Relaxed structures: Fm-3m ScSe(100) on Fm-3m Co2FeAl(100)

1 cell of ScSe(100) on 1 of Co2FeAl(100), with [01-1] along [011]; the film is strained by +3.5% and +3.5% in the plane and −0.9% along its normal. The learned potential PET-MAD placed the film on the substrate, for up to three pairs of terminations. DFT then relaxed up to 6 Å on each side of the interface, with the rest of the substrate held and the rest of the film rigid, and the same atoms of each slab alone.

The interface (5 Al, 10 Co, 5 Fe, 5 Sc and 5 Se atoms), relaxed in r2SCAN+rVV10:
30
Lattice="3.9907 0 0 0 3.9907 0 0 0 40.32" pbc="T T F"
Al 0 0 7.333
Fe 1.995 1.995 7.333
Co 1.995 0 8.744
Co 0 1.995 8.744
Fe 0 0 10.155
Al 1.995 1.995 10.155
Co 1.995 0 11.566
Co 0 1.995 11.566
Al 0 0 12.977
Fe 1.995 1.995 12.977
Co 1.995 0 14.387
Co 0 1.995 14.387
Al 1.992 1.999 15.798
Fe 0.003 3.988 15.798
Co 2.008 0.01 17.208
Co 3.981 1.983 17.208
Fe 1.964 2.027 18.624
Al 0.038 3.953 18.614
Co 2.046 0.061 19.98
Co 3.93 1.945 19.98
Sc 0.453 3.539 21.82
Se 2.534 1.458 21.903
Sc 2.581 1.409 24.596
Se 0.584 3.406 24.586
Se 2.589 1.401 27.286
Sc 0.594 3.396 27.286
Se 0.594 3.391 29.921
Sc 2.594 1.396 30.028
Sc 0.595 3.389 32.473
Se 2.591 1.394 32.782

The strained slab of Fm-3m ScSe(100) alone (5 Sc and 5 Se atoms), relaxed in r2SCAN+rVV10:
10
Lattice="3.9907 0 0 0 3.9907 0 0 0 25.6" pbc="T T F"
Se 2.735 1.25 7.256
Sc 0.739 3.247 7.616
Sc 2.735 1.255 10.026
Se 0.739 3.251 10.166
Se 2.733 1.273 12.806
Sc 0.738 3.268 12.806
Se 0.739 3.262 15.441
Sc 2.738 1.268 15.548
Sc 0.739 3.261 17.993
Se 2.736 1.265 18.302

The interface (5 Al, 10 Co, 5 Fe, 5 Sc and 5 Se atoms), relaxed in r2SCAN+rVV10:
30
Lattice="3.9907 0 0 0 3.9907 0 0 0 40.32" pbc="T T F"
Co 1.995 0 7.072
Co 0 1.995 7.072
Fe 0 0 8.483
Al 1.995 1.995 8.483
Co 1.995 0 9.894
Co 0 1.995 9.894
Al 0 0 11.305
Fe 1.995 1.995 11.305
Co 1.995 0 12.716
Co 0 1.995 12.716
Fe 0 0 14.127
Al 1.995 1.995 14.127
Co 1.995 0 15.534
Co 0 1.993 15.534
Fe 1.996 1.995 16.921
Al 3.989 3.988 16.931
Co 1.993 0.002 18.374
Co 0.001 1.99 18.374
Al 1.996 1.995 19.725
Fe 3.987 3.984 19.777
Se 0.031 0.03 22.431
Sc 2.03 2.029 22.562
Sc 0.028 0.023 25.145
Se 2.023 2.018 25.194
Se 0.027 0.023 27.865
Sc 2.022 2.018 27.865
Se 2.023 2.012 30.499
Sc 0.032 0.018 30.606
Sc 2.023 2.011 33.052
Se 0.029 0.015 33.361
